Relaxed structures from a DFT study of these cases:
- C on O's site with added H near the interface of amorphous SiO2 on amorphous InGaZnO4 (model 2)
- C on O's site near the interface of amorphous SiO2 on amorphous InGaZnO4 (model 2)

They can include metastable forms and reference structures, such as a clean host or a free molecule. Learned potentials proposed many of the starting structures, and made any amorphous part.

A periodic cell (CGa20HIn20O149Si35Zn20, charge +3), relaxed in r2SCAN:
246
Lattice="11 0 0 0 11 0 0 0 26.7144" pbc="T T T"
O 4.719 3.174 0.015
In 10.968 8.995 0.015
In 8.414 5.854 0.139
O 3.466 9.009 0.111
Zn 9.011 1.138 0.233
O 6.985 1.492 0.18
Zn 10.732 3.504 0.592
O 7.204 3.996 0.593
O 6.645 6.922 0.749
Zn 5.859 0.191 0.903
O 6.726 9.485 0.911
O 9.713 10.496 0.965
Ga 2.524 10.457 1.083
Zn 2.655 7.506 1.215
O 9.693 7.731 1.226
Zn 2.372 2.478 1.736
O 3.921 6.181 1.735
O 1.443 9.108 1.829
O 4.218 10.992 1.765
O 9.589 2.389 1.851
O 1.051 4.024 2.004
O 9.094 5.3 2.116
O 1.611 0.779 2.161
In 8.451 9.165 2.2
Zn 10.705 6.561 2.346
Zn 10.57 0.631 2.418
In 7.89 3.418 2.561
In 5.699 6.611 2.602
O 1.46 6.777 3.019
O 3.443 3.21 3.124
In 2.794 5.165 3.185
O 6.624 1.949 3.335
O 7.454 7.595 3.443
Ga 4.587 10.189 3.411
O 8.973 10.713 3.51
Ga 1.686 8.541 3.632
In 0.005 3.461 3.696
O 6.753 5.029 3.667
O 3.588 8.667 3.731
Ga 8.494 5.957 3.828
O 6.373 10.119 3.799
Zn 4.855 2.304 4.023
Zn 1.937 0.743 4.22
Ga 7.423 0.593 4.316
O 0.169 1.532 4.294
O 9.146 4.021 4.389
O 10.035 6.769 4.424
O 3.88 0.537 4.458
O 4.431 6.156 4.489
O 0.983 9.917 4.671
O 1.524 4.54 5.081
Zn 6.92 8.617 5.12
Zn 10.102 10.969 5.139
Ga 5.773 5.088 5.349
Ga 3.766 7.614 5.503
O 8.616 1.24 5.608
O 1.863 7.691 5.629
O 4.638 3.545 5.662
Ga 2.787 3.469 6.025
In 0.308 6.249 5.984
O 5.042 8.92 6.029
O 8.351 9.508 6.112
O 6.7 6.721 6.159
O 6.129 0.943 6.263
O 2.396 1.661 6.265
In 9.002 3.145 6.338
O 7.087 4.219 6.463
Ga 1.174 9.38 6.508
In 4.308 10.991 6.466
O 9.648 5.227 6.996
O 10.969 10.822 6.951
Zn 7.787 0.311 7.208
Zn 6.074 2.688 7.218
O 4.03 6.579 7.182
Ga 0.888 1.353 7.342
Ga 7.857 5.8 7.288
O 10.832 2.84 7.375
O 2.736 9.866 7.353
Zn 5.617 7.695 7.536
O 10.991 8.262 7.573
Ga 9.2 8.856 7.558
O 2.764 3.892 7.833
O 7.964 2.182 8.113
Ga 2.979 5.657 8.313
O 1.151 6.034 8.271
O 8.503 7.335 8.331
Zn -0.001 4.445 8.391
O 4.524 0.62 8.622
Zn 3.336 2.292 8.799
O 8.4 10.113 8.757
O 1.678 1.222 9.028
O 5.363 3.166 9.022
O 7.123 5.457 9.062
O 5.462 8.701 9.104
In 3.649 9.764 9.23
Ga 0.661 7.651 9.313
Ga 8.661 2.682 9.7
O 9.496 4.376 9.838
Ga 8.756 6.207 9.832
O 2.516 7.966 9.83
Ga 5.676 4.757 9.893
O 3.876 5.479 10.023
Zn 9.814 10.692 9.974
O 10.044 1.571 10.165
In 7.097 9.137 10.235
In 5.494 1.468 10.328
O 0.102 9.263 10.345
Ga 0.808 1.996 10.427
O 10.526 6.708 10.523
O 1.322 3.794 10.611
O 3.663 2.413 10.947
O 7.454 2.248 11.097
O 7.974 7.337 11.118
O 3.465 10.595 11.191
Ga 3.488 7.226 11.284
O 6.093 10.727 11.348
Ga 3.043 4.201 11.351
Zn 10.83 4.74 11.358
O 8.697 9.979 11.524
In 1.526 9.999 11.642
O 5.926 4.892 11.724
O 5.184 7.885 11.883
O 1.069 1.071 11.978
In 9.691 8.261 12.185
O 2.655 5.866 12.302
In 7.652 0.505 12.533
Zn 7.088 3.597 12.573
O 2.692 8.406 12.606
In 6.724 6.624 12.696
In 4.505 9.691 12.819
In 2.8 1.67 12.907
O 3.467 3.598 13.143
O 8.235 5.068 13.306
O 0.331 9.349 13.347
Si 9.873 5.189 13.361
O 6.351 2.086 13.507
O 10.492 6.726 13.467
Zn 1.373 7.224 13.473
O 8.059 7.963 13.764
O 2.542 10.805 13.902
O 8.863 0.625 14.119
In 3.624 5.314 14.178
O 5.741 10.704 14.18
O 5.449 6.342 14.443
Si 1.199 10.111 14.532
Si 5.783 1.22 14.752
O 1.842 2.54 14.936
O 10.272 4.595 14.957
O 0.201 0.17 15.247
O 4.261 1.681 15.157
H 1.115 1.963 15.241
O 2.284 6.578 15.17
Si 8.263 8.111 15.365
Si 9.573 10.956 15.366
O 9.175 9.406 15.648
O 4.186 8.307 15.68
O 1.631 9.04 15.655
O 8.806 3.214 15.768
Si 5.435 7.276 15.809
Si 3.152 2.544 15.947
C 9.497 4.282 15.925
O 6.766 8.133 16.017
O 6.696 1.537 16.063
O 3.788 4.075 16.137
O 8.956 6.841 16.122
Si 2.656 7.889 16.096
O 9.163 0.786 16.708
Si 8.093 1.957 16.722
O 5.115 6.2 16.977
Si 9.198 5.719 17.245
O 2.654 2 17.334
Si 4.56 4.771 17.471
O 2.589 7.648 17.666
O 5.752 3.81 17.944
O 7.895 5.226 18.04
O 7.989 2.577 18.178
O 10.359 6.125 18.256
O 0.519 0.812 18.388
Si 1.791 1.798 18.692
Si 7.203 3.896 18.68
O 3.512 4.897 18.654
O 1.246 3.216 19.231
Si 2.506 7.96 19.26
O 9.802 9.752 19.315
Si 10.724 0.074 19.615
O 2.923 9.479 19.563
O 2.842 1.113 19.702
O 1.024 7.534 19.715
Si 10.76 6.547 19.804
O 3.524 7.046 20.094
Si 3.681 5.455 20.195
O 7.245 3.887 20.265
O 9.772 1.146 20.383
O 9.612 7.427 20.526
Si 2.51 10.737 20.503
O 0.046 5.146 20.57
O 0.912 10.659 20.648
Si 1.156 3.959 20.683
Si 9.209 8.994 20.675
O 5.143 5.226 20.757
O 2.56 4.684 21.042
O 7.616 9.059 21.002
Si 6.343 4.455 21.496
Si 9.283 0.602 21.845
O 0.905 2.795 21.77
O 7.664 0.546 21.934
O 9.758 10 21.874
O 3.182 10.82 21.937
O 5.724 3.21 22.301
O 5.539 9.879 22.308
Si 7.131 10.019 22.252
O 7.178 5.477 22.378
O 9.954 1.515 22.986
Si 4.33 10.647 23.044
Si 0.393 2.237 23.2
O 9.528 4.995 23.427
O 8.716 7.413 23.382
O 4.912 1.047 23.602
Si 8.173 5.891 23.587
Si 5.255 2.613 23.709
O 7.747 9.742 23.732
O 1.327 1.2 24.046
O 3.881 3.328 24.241
O 0.411 3.476 24.214
O 0.879 5.991 24.287
O 3.716 9.821 24.279
Si 8.791 8.681 24.39
Si 10.708 4.885 24.502
O 6.426 2.909 24.801
O 3.188 7.265 24.817
O 10.245 9.172 24.814
O 7.517 5.668 25.014
Si 3.93 8.619 25.328
Si 1.998 6.328 25.404
O 5.528 8.359 25.419
Si 1.164 1.231 25.671
Si 3.409 3.495 25.771
O 8.101 8.22 25.814
O 2.665 4.914 25.967
O 10.195 4.893 26.063
O 10.752 1.815 26.21
O 2.349 2.305 26.298
O 1.475 10.764 26.273
Si 6.342 2.957 26.421
Si 6.661 8.259 26.538
O 1.26 7.123 26.61

A periodic cell (CGa20HIn20O149Si35Zn20, charge +2, net moment 1 μB), relaxed in r2SCAN:
246
Lattice="11 0 0 0 11 0 0 0 26.7144" pbc="T T T"
In 10.984 8.996 0.029
In 8.414 5.833 0.13
O 3.48 9.007 0.123
Zn 9.024 1.132 0.233
O 6.992 1.471 0.167
Zn 10.731 3.497 0.607
O 7.223 3.974 0.577
O 6.66 6.912 0.758
Zn 5.874 0.181 0.92
O 6.748 9.476 0.918
O 9.73 10.496 0.975
Ga 2.538 10.463 1.093
Zn 2.663 7.502 1.223
O 9.712 7.734 1.242
Zn 2.377 2.495 1.728
O 3.939 6.183 1.744
O 9.576 2.377 1.833
O 1.452 9.117 1.832
O 4.232 10.99 1.779
O 1.044 4.024 2.018
O 9.089 5.297 2.114
O 1.63 0.792 2.162
In 8.471 9.164 2.214
Zn 10.582 0.649 2.424
Zn 10.715 6.547 2.353
In 7.897 3.413 2.563
In 5.712 6.616 2.616
O 1.482 6.782 2.996
O 3.474 3.226 3.091
In 2.814 5.174 3.206
O 6.627 1.95 3.344
Ga 4.593 10.196 3.433
O 7.466 7.595 3.458
O 8.98 10.721 3.517
Ga 1.696 8.54 3.639
In 0.036 3.489 3.745
O 6.76 5.028 3.68
O 3.598 8.671 3.734
Ga 8.502 5.95 3.836
O 6.381 10.123 3.807
Zn 4.855 2.313 4.037
Zn 1.945 0.752 4.232
Ga 7.431 0.595 4.327
O 0.173 1.539 4.281
O 9.15 4.017 4.392
O 10.057 6.743 4.42
O 3.888 0.544 4.48
O 4.448 6.169 4.5
O 0.992 9.926 4.668
O 1.536 4.556 5.091
Zn 6.915 8.618 5.134
Zn 10.108 10.981 5.147
Ga 5.778 5.091 5.367
Ga 3.768 7.621 5.519
O 8.618 1.248 5.618
O 1.868 7.694 5.609
O 4.631 3.554 5.658
In 0.289 6.286 6.04
O 5.047 8.926 6.039
Ga 2.788 3.486 6.06
O 8.357 9.502 6.104
O 6.71 6.725 6.19
O 6.132 0.95 6.293
O 2.393 1.672 6.271
In 9.001 3.16 6.352
In 4.304 0.003 6.502
O 7.077 4.225 6.483
Ga 1.175 9.389 6.507
O 9.632 5.235 7.022
O 10.977 10.831 6.951
Zn 7.799 0.333 7.227
O 4.017 6.584 7.19
Zn 6.087 2.687 7.257
O 10.854 2.87 7.344
Ga 7.848 5.798 7.337
Ga 0.889 1.366 7.362
O 2.739 9.843 7.363
O 10.971 8.219 7.491
Zn 5.608 7.69 7.551
Ga 9.193 8.846 7.554
O 2.768 3.922 7.852
O 7.998 2.226 8.119
O 1.125 6.042 8.297
Zn 0.005 4.429 8.435
Ga 2.97 5.691 8.36
O 8.509 7.343 8.392
O 4.503 0.596 8.646
O 8.418 10.13 8.737
Zn 3.327 2.306 8.834
O 1.661 1.269 9.041
O 5.35 3.138 9.04
O 7.12 5.441 9.1
O 5.488 8.682 9.123
Ga 0.675 7.68 9.307
In 3.656 9.718 9.251
Ga 8.667 2.723 9.729
O 2.567 7.865 9.786
O 9.516 4.427 9.897
Ga 5.669 4.723 9.925
Ga 8.739 6.215 9.902
Zn 9.87 10.687 9.936
O 3.874 5.447 10.042
O 0.298 9.394 10.065
O 10.037 1.582 10.156
In 7.144 9.134 10.223
In 5.46 1.438 10.376
Ga 0.789 2.026 10.463
O 1.333 3.814 10.572
O 10.537 6.798 10.621
O 3.631 2.368 10.96
O 7.436 2.265 11.069
O 7.926 7.332 11.165
O 3.483 10.512 11.212
Ga 3.45 7.186 11.316
O 6.148 10.699 11.327
Ga 3.046 4.159 11.36
Zn 10.93 4.929 11.358
O 8.789 9.925 11.495
In 1.5 9.974 11.625
O 5.86 4.843 11.752
O 1.069 1.035 11.967
O 5.115 7.846 11.957
O 2.61 5.811 12.311
In 7.713 0.522 12.446
In 9.574 8.187 12.386
Zn 7.091 3.574 12.618
O 2.578 8.342 12.597
In 6.67 6.579 12.724
In 4.442 9.641 12.898
In 2.73 1.663 12.979
O 10.67 4.099 13.032
O 3.485 3.559 13.146
O 8.211 5.096 13.131
O 0.247 9.335 13.3
O 6.277 2.019 13.41
Zn 1.3 7.094 13.463
O 10.424 6.616 13.58
Si 9.719 5.098 13.845
O 7.971 7.976 13.839
O 8.977 0.814 13.939
O 2.508 10.732 13.887
In 3.593 5.264 14.196
O 5.71 10.663 14.208
O 5.412 6.311 14.475
Si 1.136 10.058 14.497
Si 5.785 1.202 14.723
O 1.858 2.529 14.963
O 0.197 0.159 15.201
O 4.255 1.657 15.153
O 2.233 6.505 15.178
Si 9.556 0.155 15.261
H 1.067 2.055 15.276
Si 8.167 8.281 15.432
O 8.522 3.51 15.569
C 9.346 4.634 15.642
O 4.094 8.296 15.603
O 1.523 8.959 15.608
O 8.933 9.688 15.565
Si 5.362 7.29 15.807
O 6.736 1.581 15.979
Si 3.168 2.517 15.972
O 6.656 8.185 16.046
Si 2.582 7.845 16.064
O 3.784 4.055 16.153
O 9.022 7.223 16.291
O 9.262 1.107 16.529
Si 8.124 2.232 16.534
O 5.003 6.252 16.995
Si 9.204 5.824 17.096
O 2.681 1.964 17.359
Si 4.541 4.787 17.475
O 2.55 7.651 17.64
O 5.776 3.886 17.919
O 7.892 5.381 17.96
O 8.043 2.728 18.057
O 10.374 6.087 18.189
O 0.529 0.786 18.392
Si 7.259 4.028 18.591
Si 1.796 1.776 18.702
O 3.5 4.858 18.673
O 1.251 3.194 19.233
Si 2.473 7.941 19.238
O 9.789 9.747 19.303
O 2.893 9.46 19.548
Si 10.718 0.061 19.611
O 2.833 1.093 19.732
Si 10.727 6.516 19.725
O 0.999 7.511 19.699
O 3.504 7.034 20.065
O 7.267 3.993 20.188
Si 3.66 5.444 20.2
O 9.77 1.13 20.388
O 0.014 5.13 20.534
O 9.587 7.402 20.472
Si 2.494 10.706 20.506
Si 9.199 8.967 20.65
Si 1.13 3.957 20.668
O 0.896 10.639 20.658
O 5.112 5.232 20.797
O 2.527 4.69 21.049
O 7.609 9.036 20.999
Si 6.37 4.481 21.451
Si 9.287 0.573 21.844
O 0.88 2.797 21.765
O 7.668 0.523 21.944
O 9.748 9.966 21.864
O 3.171 10.753 21.942
O 5.801 3.211 22.269
O 5.545 9.857 22.318
Si 7.138 9.994 22.253
O 7.195 5.497 22.358
O 9.961 1.48 22.992
Si 4.337 10.641 23.036
Si 0.39 2.225 23.194
O 9.534 4.977 23.429
O 8.754 7.4 23.391
O 4.911 1.063 23.538
Si 8.185 5.885 23.576
Si 5.293 2.619 23.666
O 7.751 9.716 23.736
O 1.338 1.196 24.038
O 3.924 3.344 24.212
O 0.413 3.462 24.216
O 0.887 5.981 24.289
O 3.751 9.851 24.31
Si 8.809 8.67 24.395
Si 10.716 4.873 24.503
O 6.453 2.881 24.78
O 3.189 7.287 24.808
O 10.254 9.177 24.829
O 7.519 5.659 25
Si 3.944 8.627 25.339
Si 2.013 6.332 25.396
O 5.539 8.346 25.434
Si 1.184 1.234 25.664
Si 3.438 3.498 25.741
O 8.116 8.2 25.818
O 2.7 4.92 25.944
O 10.203 4.885 26.065
O 10.774 1.812 26.215
O 2.371 2.316 26.275
O 1.5 10.77 26.272
Si 6.361 2.937 26.4
Si 6.678 8.249 26.547
O 1.277 7.119 26.608
O 4.742 3.169 26.703

A periodic cell (CGa20HIn20O149Si35Zn20, charge +1), relaxed in r2SCAN:
246
Lattice="11 0 0 0 11 0 0 0 26.7144" pbc="T T T"
O 4.715 3.179 0.009
In 10.968 9.008 0.037
In 8.408 5.827 0.131
O 3.484 8.997 0.143
Zn 9.003 1.14 0.232
O 6.971 1.474 0.157
Zn 10.72 3.498 0.603
O 7.206 3.974 0.57
O 6.67 6.915 0.759
Zn 5.875 0.186 0.94
O 6.748 9.482 0.906
O 9.716 10.51 0.972
Ga 2.531 10.463 1.095
Zn 2.647 7.503 1.23
O 9.701 7.757 1.253
Zn 2.353 2.494 1.735
O 3.949 6.191 1.716
O 9.556 2.379 1.804
O 1.434 9.125 1.826
O 4.225 10.994 1.774
O 1.038 4.034 1.998
O 9.099 5.304 2.098
O 1.623 0.789 2.154
In 8.459 9.19 2.231
Zn 10.715 6.563 2.345
Zn 10.567 0.668 2.427
In 7.899 3.416 2.564
In 5.714 6.63 2.61
O 1.49 6.792 2.969
O 3.471 3.236 3.067
In 2.83 5.188 3.185
O 6.628 1.948 3.326
Ga 4.602 10.194 3.425
O 7.478 7.602 3.452
O 8.97 10.743 3.524
O 6.769 5.037 3.647
Ga 1.683 8.55 3.634
O 3.591 8.678 3.711
In 0.062 3.529 3.752
Ga 8.514 5.958 3.825
O 6.398 10.125 3.762
Zn 4.856 2.323 4.002
Zn 1.959 0.776 4.231
O 0.185 1.571 4.246
Ga 7.399 0.616 4.381
O 9.163 4.037 4.368
O 10.075 6.748 4.415
O 3.908 0.55 4.462
O 4.456 6.186 4.464
O 0.991 9.953 4.643
Zn 10.124 0.01 5.125
O 1.558 4.592 5.055
Zn 6.94 8.637 5.126
Ga 5.787 5.099 5.335
Ga 3.773 7.647 5.49
O 8.665 1.28 5.6
O 4.651 3.567 5.609
O 1.858 7.722 5.58
Ga 2.812 3.528 6.032
O 5.071 8.947 5.993
In 0.307 6.299 6.052
O 6.716 6.731 6.14
O 8.369 9.528 6.119
O 6.208 0.929 6.192
O 2.416 1.714 6.211
In 9.053 3.182 6.338
O 7.108 4.227 6.417
In 4.355 0.017 6.479
Ga 1.18 9.425 6.486
O 0.003 10.878 6.917
O 9.647 5.245 7.006
O 4.028 6.62 7.122
Zn 7.876 0.348 7.238
Zn 6.161 2.667 7.198
Ga 0.935 1.394 7.33
O 10.933 2.92 7.279
Ga 7.854 5.8 7.281
O 2.762 9.862 7.302
Zn 5.626 7.698 7.517
O 10.996 8.301 7.54
Ga 9.198 8.873 7.58
O 2.814 4 7.803
O 8.056 2.229 8.064
O 1.129 6.085 8.233
Ga 2.986 5.782 8.344
O 8.51 7.343 8.335
Zn 0.074 4.432 8.43
O 4.563 0.607 8.573
Zn 3.409 2.396 8.765
O 8.431 10.122 8.784
O 1.759 1.276 8.978
O 5.481 3.115 8.956
O 7.098 5.463 9.023
O 5.489 8.691 9.08
In 3.649 9.748 9.202
Ga 0.723 7.761 9.312
Ga 8.69 2.678 9.705
O 2.615 7.839 9.685
Ga 8.719 6.186 9.816
O 9.499 4.419 9.867
Ga 5.654 4.705 9.851
O 10.111 1.565 9.974
O 3.941 5.527 9.97
Zn 9.861 10.665 10.043
O 0.339 9.411 10.247
In 7.103 9.081 10.26
In 5.404 1.441 10.403
Ga 0.851 2.03 10.359
O 1.32 3.856 10.422
O 10.543 6.822 10.522
O 3.701 2.562 10.742
O 7.49 2.157 11.041
O 7.957 7.246 11.138
O 3.497 10.574 11.099
Zn 10.982 5.006 11.217
Ga 3.575 7.208 11.242
O 6.094 10.673 11.313
Ga 2.991 4.114 11.365
O 8.738 9.861 11.541
O 5.913 4.823 11.686
In 1.583 10.124 11.775
O 0.912 1.129 11.949
O 5.238 7.913 11.914
O 2.739 5.826 12.245
In 9.652 8.086 12.285
In 7.585 0.419 12.534
Zn 7.105 3.507 12.49
O 2.7 8.369 12.494
O 10.689 3.756 12.728
In 6.684 6.519 12.699
In 4.447 9.78 12.836
O 2.904 3.466 13.164
O 8.263 4.894 13.212
O 6.128 2.073 13.273
O 10.563 6.265 13.271
Zn 1.398 7.129 13.381
O 0.286 9.016 13.396
In 1.142 2.346 13.546
Si 9.832 4.81 13.658
O 8.098 7.795 13.778
O 2.33 10.662 13.82
O 8.901 0.63 14
In 3.518 5.107 14.195
O 5.802 10.765 14.182
O 5.372 6.171 14.412
Si 1.104 9.919 14.558
Si 5.755 1.343 14.68
O 10.103 4.14 15.099
O 2.229 6.496 15.124
O 0.078 10.986 15.183
O 4.279 1.653 15.275
Si 9.456 10.953 15.336
O 1.667 2.535 15.445
Si 8.224 8.009 15.388
O 4.14 8.203 15.594
O 6.859 1.944 15.747
Si 5.37 7.15 15.748
O 1.566 8.936 15.747
O 8.971 9.418 15.652
O 6.699 8.008 15.946
Si 3.124 2.456 16.059
O 8.933 6.724 16.096
Si 2.627 7.782 16.07
O 3.766 4.036 16.171
C 9.416 3.881 16.329
O 9.113 0.935 16.571
Si 8.242 2.305 16.563
H 10.197 3.435 16.975
O 5.077 6.145 16.974
Si 9.071 5.543 17.223
Si 4.501 4.732 17.494
O 2.943 1.949 17.561
O 2.655 7.547 17.646
O 5.646 3.769 18.048
O 7.923 2.607 18.123
O 7.736 5.29 18.114
O 10.223 6.046 18.25
O 0.598 0.785 18.415
Si 7.133 3.888 18.688
O 3.456 4.94 18.68
Si 1.878 1.77 18.754
Si 2.466 7.921 19.213
O 1.278 3.188 19.252
O 9.777 9.759 19.302
O 2.868 9.455 19.496
Si 10.741 0.056 19.6
O 0.958 7.514 19.581
Si 10.704 6.512 19.733
O 2.808 1.087 19.89
Si 3.654 5.467 20.216
O 3.431 7.054 20.162
O 7.213 3.845 20.283
O 9.803 1.134 20.384
O 9.607 7.419 20.521
Si 2.47 10.643 20.532
O 0.064 5.149 20.553
Si 1.162 3.956 20.68
Si 9.201 8.982 20.656
O 0.873 10.56 20.663
O 5.134 5.278 20.762
O 7.608 9.049 21.001
O 2.57 4.658 21.083
Si 6.325 4.472 21.48
Si 9.294 0.589 21.835
O 0.882 2.804 21.778
O 7.673 0.542 21.936
O 9.736 9.98 21.875
O 3.13 10.591 21.975
O 5.676 3.252 22.302
O 5.556 9.873 22.336
Si 7.147 10.013 22.255
O 7.182 5.479 22.368
O 9.957 1.493 22.992
Si 4.316 10.609 23.048
Si 0.389 2.232 23.201
O 9.533 4.988 23.424
O 8.73 7.404 23.386
O 4.826 1.069 23.513
Si 8.176 5.884 23.576
Si 5.209 2.618 23.685
O 7.758 9.734 23.741
O 1.334 1.2 24.043
O 3.852 3.342 24.245
O 0.408 3.468 24.223
O 0.884 5.987 24.289
Si 8.807 8.674 24.391
O 3.769 9.845 24.351
Si 10.712 4.881 24.5
O 6.388 2.869 24.782
O 3.186 7.277 24.825
O 10.257 9.167 24.824
O 7.515 5.651 25
Si 1.996 6.338 25.41
O 5.541 8.319 25.44
Si 3.949 8.611 25.363
Si 1.169 1.23 25.669
Si 3.399 3.504 25.779
O 8.118 8.2 25.812
O 2.664 4.926 25.98
O 10.198 4.891 26.06
O 10.755 1.808 26.202
O 2.343 2.314 26.297
O 1.495 10.765 26.269
Si 6.331 2.939 26.404
Si 6.685 8.25 26.549
O 1.256 7.133 26.609

A periodic cell (CGa20HIn20O149Si35Zn20, charge +4, net moment 1 μB), relaxed in r2SCAN:
246
Lattice="11 0 0 0 11 0 0 0 26.7144" pbc="T T T"
O 4.694 3.178 0.03
In 8.365 5.809 0.106
O 3.47 9.022 0.125
In 10.997 9.004 0.062
Zn 8.989 1.198 0.232
O 6.966 1.492 0.19
Zn 10.722 3.525 0.593
O 7.182 3.988 0.601
O 6.639 6.915 0.765
Zn 5.839 0.177 0.876
O 6.724 9.483 0.914
O 9.707 10.566 1.04
Ga 2.53 10.468 1.09
Zn 2.662 7.51 1.217
O 9.709 7.82 1.291
Zn 2.338 2.498 1.721
O 3.918 6.17 1.73
O 4.215 0.013 1.779
O 9.571 2.402 1.839
O 1.452 9.13 1.841
O 1.032 4.04 2.006
O 9.083 5.333 2.096
O 1.596 0.792 2.177
In 8.399 9.166 2.246
Zn 10.699 6.58 2.349
Zn 10.553 0.67 2.474
In 7.889 3.428 2.569
In 5.689 6.601 2.608
O 1.466 6.795 3
O 3.379 3.2 3.152
In 2.785 5.178 3.185
O 6.612 1.985 3.372
Ga 4.615 10.191 3.412
O 7.439 7.598 3.459
O 9.02 10.752 3.494
Ga 1.702 8.548 3.64
In 0.032 3.505 3.733
O 6.76 5.034 3.67
O 3.615 8.67 3.721
Ga 8.496 5.965 3.825
O 6.422 10.139 3.784
Zn 4.825 2.324 4.004
O 0.133 1.522 4.223
Zn 1.95 0.764 4.256
Ga 7.336 0.655 4.428
O 9.15 4.029 4.38
O 10.042 6.765 4.421
O 3.911 0.529 4.475
O 4.439 6.15 4.485
O 0.984 9.935 4.67
O 1.518 4.569 5.082
Zn 6.936 8.611 5.137
Zn 10.075 10.9 5.181
Ga 5.78 5.088 5.352
Ga 3.785 7.614 5.499
O 8.658 1.242 5.614
O 1.887 7.708 5.6
O 4.645 3.539 5.663
Ga 2.788 3.494 6.02
In 0.301 6.296 6.014
O 5.077 8.918 6.017
O 8.448 9.505 6.028
O 6.193 0.924 6.222
O 2.344 1.689 6.181
O 6.713 6.724 6.167
In 9.013 3.174 6.337
O 7.091 4.223 6.46
Ga 1.199 9.391 6.501
In 4.356 10.967 6.472
O 9.644 5.245 7.004
O 10.99 10.836 6.951
Zn 6.083 2.694 7.214
O 4.039 6.577 7.168
Zn 7.846 0.361 7.253
Ga 0.899 1.379 7.337
O 10.848 2.869 7.342
Ga 7.858 5.804 7.306
O 2.762 9.866 7.341
Zn 5.619 7.68 7.546
O -0.001 8.235 7.497
Ga 9.219 8.846 7.525
O 2.778 3.909 7.823
O 7.986 2.219 8.106
Ga 2.987 5.679 8.327
O 1.153 6.045 8.263
O 8.495 7.364 8.343
Zn 0.016 4.452 8.398
O 4.551 0.616 8.589
O 8.428 10.123 8.705
Zn 3.374 2.322 8.806
O 1.715 1.265 8.998
O 5.386 3.147 9.018
O 7.146 5.453 9.072
O 5.493 8.723 9.084
In 3.661 9.753 9.231
Ga 0.695 7.682 9.296
Ga 8.682 2.707 9.707
O 9.527 4.406 9.846
Ga 8.781 6.232 9.848
O 2.582 7.898 9.768
Ga 5.697 4.74 9.896
Zn 9.876 10.694 9.909
O 3.899 5.453 10.017
O 10.073 1.584 10.116
O 0.278 9.383 10.123
In 7.141 9.128 10.206
In 5.498 1.445 10.338
Ga 0.835 2.01 10.41
O 10.535 6.799 10.539
O 1.336 3.811 10.597
O 3.673 2.401 10.936
O 7.478 2.245 11.086
O 7.962 7.33 11.135
O 3.494 10.583 11.182
Ga 3.491 7.205 11.276
O 6.143 10.705 11.322
Ga 3.063 4.188 11.35
Zn 10.856 4.747 11.377
O 8.775 9.963 11.466
In 1.527 10.014 11.626
O 5.933 4.864 11.725
O 5.172 7.863 11.888
O 1.085 1.083 11.958
O 2.669 5.846 12.301
In 9.642 8.242 12.273
In 7.696 0.49 12.495
Zn 7.091 3.573 12.588
O 2.657 8.392 12.563
In 6.706 6.6 12.702
In 4.491 9.658 12.826
In 2.8 1.66 12.929
O 3.482 3.58 13.135
O 8.239 5.052 13.302
O 0.296 9.361 13.297
Si 9.875 5.173 13.379
O 6.35 2.039 13.477
O 10.493 6.71 13.499
Zn 1.382 7.183 13.453
O 8.033 7.951 13.781
O 2.519 10.775 13.877
O 8.856 0.579 14.11
In 3.628 5.282 14.192
O 5.719 10.668 14.174
O 5.449 6.32 14.448
Si 1.172 10.085 14.506
Si 5.778 1.187 14.733
O 1.844 2.517 14.933
O 10.267 4.563 14.962
O 4.253 1.66 15.134
O 0.189 0.14 15.244
H 1.109 1.953 15.242
O 2.276 6.539 15.16
Si 8.242 8.092 15.389
Si 9.562 10.928 15.371
O 1.598 8.986 15.599
O 4.165 8.283 15.659
O 9.17 9.379 15.656
O 8.795 3.192 15.774
Si 5.418 7.26 15.813
C 9.488 4.257 15.932
O 6.686 1.517 16.043
Si 3.152 2.515 15.952
O 6.744 8.123 16.032
O 3.785 4.046 16.139
O 8.932 6.811 16.122
Si 2.635 7.859 16.079
O 9.147 0.766 16.703
Si 8.075 1.933 16.724
O 5.093 6.182 16.977
O 2.645 1.969 17.334
Si 9.183 5.697 17.252
Si 4.547 4.751 17.476
O 2.562 7.646 17.65
O 5.735 3.789 17.952
O 7.878 5.197 18.036
O 7.964 2.545 18.182
O 10.334 6.118 18.266
O 0.502 0.805 18.398
Si 1.781 1.786 18.697
Si 7.187 3.872 18.684
O 3.495 4.885 18.653
O 1.242 3.209 19.232
Si 2.486 7.956 19.247
O 9.782 9.747 19.338
O 2.903 9.475 19.55
Si 10.709 0.068 19.628
O 2.829 1.105 19.713
O 1.007 7.532 19.707
Si 10.748 6.541 19.81
O 3.507 7.043 20.078
Si 3.673 5.454 20.188
O 7.238 3.877 20.268
O 9.76 1.138 20.402
O 9.607 7.419 20.55
Si 2.495 10.723 20.504
O 0.044 5.141 20.574
Si 1.155 3.956 20.682
O 5.142 5.241 20.741
Si 9.202 8.986 20.7
O 0.897 10.648 20.658
O 2.561 4.679 21.045
O 7.611 9.046 21.036
Si 6.344 4.484 21.486
O 0.902 2.795 21.775
Si 9.278 0.596 21.866
O 9.749 9.992 21.905
O 3.163 10.79 21.941
O 7.66 0.538 21.97
O 5.725 3.258 22.321
O 7.194 5.526 22.34
O 5.53 9.877 22.329
Si 7.122 10.013 22.275
O 9.952 1.515 23.003
Si 4.316 10.655 23.044
Si 0.39 2.24 23.202
O 9.518 4.984 23.423
O 8.775 7.417 23.424
O 4.886 1.07 23.575
Si 8.177 5.902 23.569
Si 5.238 2.631 23.705
O 7.721 9.724 23.766
O 1.323 1.203 24.057
O 0.413 3.481 24.222
O 3.865 3.342 24.251
O 0.86 6.007 24.299
O 3.72 9.848 24.305
Si 8.782 8.69 24.423
Si 10.699 4.886 24.496
O 6.402 2.902 24.813
O 3.171 7.283 24.831
O 10.205 9.254 24.896
O 7.482 5.665 24.979
Si 3.927 8.631 25.335
Si 1.984 6.34 25.41
O 5.522 8.354 25.433
Si 1.148 1.238 25.676
Si 3.39 3.507 25.776
O 8.103 8.186 25.84
O 2.646 4.926 25.979
O 10.173 4.899 26.058
O 10.736 1.824 26.218
O 2.329 2.316 26.313
O 1.456 10.775 26.297
Si 6.312 2.953 26.426
Si 6.656 8.247 26.548
O 1.249 7.136 26.624
